Relaxed crystal structures

Ag2F (P-3m1), relaxed in r2SCAN+rVV10:
{"group": "P-3m1", "cell": {"a": 2.963, "c": 5.721}, "sites": [["F", "1a", 0, 0, 0], ["Ag", "2d", "1/3", "2/3", 0.3067]]}

AuSe2 (P-3m1), relaxed in r2SCAN+rVV10:
{"group": "P-3m1", "cell": {"a": 3.881, "c": 4.734}, "sites": [["Au", "1a", 0, 0, 0], ["Se", "2d", "1/3", "2/3", 0.2934]]}
